Relaxed structures from a DFT study of the aqueous cleavage of the Si-C bond of Si(OH)3-CH(SiH3)2 (a cluster model of SiC or SiCO) by HF2⁻; 3 further explicit waters

They can include metastable forms and fragments. Learned potentials proposed many of the starting structures.

The reactants' complex (1 C, 2 F, 17 H, 6 O and 3 Si atoms, charge -1, singlet), relaxed in B3LYP-D4 in a continuum of water:
29
pbc="F F F"
O -1.71 0.219 -0.465
Si -0.216 0.792 -0.087
O 0.787 0.671 -1.387
O 0.401 0.005 1.218
C -0.34 2.584 0.375
Si -1.92 3.016 1.297
Si 1.172 3.222 1.291
F 0.4 -2.618 1.391
F -1.471 -3.689 0.559
O 2.281 -3.094 -0.415
O -1.701 -2.169 -1.721
O 0.971 -1.844 -2.414
H -1.766 -0.656 -0.938
H 0.896 -0.215 -1.814
H 0.377 -0.984 1.269
H -0.38 3.151 -0.575
H -1.826 4.388 1.866
H -2.146 2.077 2.425
H -3.099 2.974 0.397
H 1.221 4.705 1.217
H 1.114 2.839 2.726
H 2.434 2.688 0.718
H -0.623 -3.207 0.955
H 1.629 -2.929 0.312
H 3.081 -2.615 -0.151
H -1.676 -2.793 -0.965
H -0.776 -2.151 -2.059
H 1.518 -2.338 -1.745
H 1.366 -2.026 -3.28

The products' complex (1 C, 2 F, 17 H, 6 O and 3 Si atoms, charge -1, singlet), relaxed in B3LYP-D4 in a continuum of water:
29
pbc="F F F"
O 2.46 0.948 -0.431
Si 2.531 -0.613 0.011
O 2.561 -0.842 1.613
O 1.416 -1.522 -0.741
C -1.377 0.738 -1.041
Si -0.491 1.605 -2.444
Si -2.444 -0.718 -1.535
F 3.959 -1.122 -0.55
F 0.961 0.545 2.969
O -0.395 -2.728 0.772
O -1.225 -0.713 2.383
O 0.991 2.457 1.223
H 1.897 1.562 0.119
H 1.933 -0.298 2.196
H -0.402 -0.199 2.627
H -2.018 1.477 -0.527
H -1.479 2.096 -3.443
H 0.282 2.777 -1.96
H 0.438 0.682 -3.145
H -3.111 -1.325 -0.355
H -1.636 -1.768 -2.209
H -3.504 -0.282 -2.484
H 0.745 -2.007 -0.179
H -0.718 -2.013 1.384
H 0.011 -3.392 1.349
H -1.758 -0.098 1.857
H -0.63 0.393 -0.309
H 0.915 1.781 1.954
H 0.088 2.581 0.896

An intermediate (1 C, 2 F, 17 H, 6 O and 3 Si atoms, charge -1, singlet), relaxed in B3LYP-D4 in a continuum of water:
29
pbc="F F F"
O -0.955 0.014 1.213
Si -0.003 -0.231 -0.16
O -1.514 -0.657 -1.079
O 0.268 1.052 -1.227
C 0.816 -1.895 -0.484
Si 0.428 -3.111 0.886
Si 2.662 -1.778 -0.783
F 1.37 0.297 0.806
F -3.442 0.729 -1.183
O 1.49 2.933 1.676
O -1.783 2.963 -1.116
O -1.326 2.795 1.657
H -1.874 -0.274 1.117
H -1.355 -1.005 -1.969
H -1.008 2.37 -1.244
H 0.376 -2.347 -1.39
H 1.091 -4.42 0.631
H 0.91 -2.617 2.201
H -1.033 -3.359 0.991
H 3.114 -2.962 -1.565
H 3.034 -0.57 -1.564
H 3.44 -1.773 0.483
H -2.58 0.108 -1.138
H 0.513 3.038 1.709
H 1.084 1.539 -1.041
H -1.546 2.999 0.72
H -2.535 2.341 -1.181
H 1.59 2.004 1.389
H -1.23 1.818 1.645
